Relaxed crystal structures

HfSe2S (P21/m), relaxed in vdW-DF-cx:
{"group": "P2_1/m", "cell": {"a": 5.202, "b": 3.645, "c": 9.221, "beta": 97.73}, "sites": [["Hf", "2e", 0.2837, 0.25, 0.6482], ["S", "2e", 0.7631, 0.25, 0.5509], ["Se", "2e", 0.4367, 0.25, 0.1783], ["Se", "2e", 0.893, 0.25, 0.165]]}

HfTeSe2 (P21/m), relaxed in vdW-DF-cx:
{"group": "P2_1/m", "cell": {"a": 5.427, "b": 3.748, "c": 9.77, "beta": 100.78}, "sites": [["Hf", "2e", 0.299, 0.25, 0.6533], ["Se", "2e", 0.7693, 0.25, 0.5508], ["Se", "2e", 0.4087, 0.25, 0.1944], ["Te", "2e", 0.8747, 0.25, 0.1482]]}

TiSe2S (P21/m), relaxed in vdW-DF-cx:
{"group": "P2_1/m", "cell": {"a": 5.151, "b": 3.461, "c": 9.008, "beta": 98.45}, "sites": [["Ti", "2e", 0.2824, 0.25, 0.6463], ["S", "2e", 0.7658, 0.25, 0.5482], ["Se", "2e", 0.435, 0.25, 0.1853], ["Se", "2e", 0.885, 0.25, 0.166]]}

ScInSe2 (R-3m), relaxed in vdW-DF-cx:
{"group": "R-3m", "cell": {"a": 3.87, "c": 22.744}, "sites": [["In", "3a", 0, 0, 0], ["Sc", "3b", 0, 0, 0.5], ["Se", "6c", 0, 0, 0.2341]]}

ThTeSe2 (P21/m), relaxed in vdW-DF-cx:
{"group": "P2_1/m", "cell": {"a": 5.659, "b": 4.267, "c": 10.013, "beta": 99.03}, "sites": [["Th", "2e", 0.2959, 0.25, 0.6537], ["Se", "2e", 0.7697, 0.25, 0.5558], ["Se", "2e", 0.4228, 0.25, 0.1919], ["Te", "2e", 0.8637, 0.25, 0.1375]]}

ZrSe2S (P21/m), relaxed in vdW-DF-cx:
{"group": "P2_1/m", "cell": {"a": 5.231, "b": 3.677, "c": 9.248, "beta": 97.7}, "sites": [["Zr", "2e", 0.2838, 0.25, 0.6479], ["S", "2e", 0.7635, 0.25, 0.5523], ["Se", "2e", 0.4378, 0.25, 0.1781], ["Se", "2e", 0.889, 0.25, 0.1632]]}

PdPtSe2 (Pmmm), relaxed in vdW-DF-cx:
{"group": "Pmmm", "cell": {"a": 3.63, "b": 3.652, "c": 6.499}, "sites": [["Pt", "1e", 0, 0.5, 0], ["Pd", "1d", 0.5, 0, 0.5], ["Se", "2q", 0, 0, 0.2477]]}

ThTeSe2 (P21/m), relaxed in vdW-DF-cx:
{"group": "P2_1/m", "cell": {"a": 5.656, "b": 4.267, "c": 10.701, "beta": 112.41}, "sites": [["Th", "2e", 0.8577, 0.25, 0.6537], ["Se", "2e", 0.286, 0.25, 0.5557], ["Se", "2e", 0.2696, 0.25, 0.1919], ["Te", "2e", 0.774, 0.25, 0.1376]]}

ThTeSe2 (Cmcm), relaxed in vdW-DF-cx:
{"group": "Cmcm", "cell": {"a": 4.174, "b": 23.714, "c": 4.264}, "sites": [["Th", "4c", 0, 0.1683, 0.25], ["Te", "4c", 0, 0.9317, 0.25], ["Se", "4c", 0, 0.2963, 0.25], ["Se", "4c", 0, 0.5757, 0.25]]}

ThTeSe2 (Pm), relaxed in vdW-DF-cx:
{"group": "Pm", "cell": {"a": 5.648, "b": 4.264, "c": 10.048, "beta": 94.09}, "sites": [["Th", "1a", 0.273, 0, 0.6532], ["Se", "1a", 0.7618, 0, 0.5558], ["Se", "1a", 0.476, 0, 0.197], ["Te", "1a", 0.9252, 0, 0.1415], ["Th", "1b", 0.7344, 0.5, 0.3488], ["Se", "1b", 0.2478, 0.5, 0.4459], ["Se", "1b", 0.0537, 0.5, 0.8054], ["Te", "1b", 0.518, 0.5, 0.8592]]}
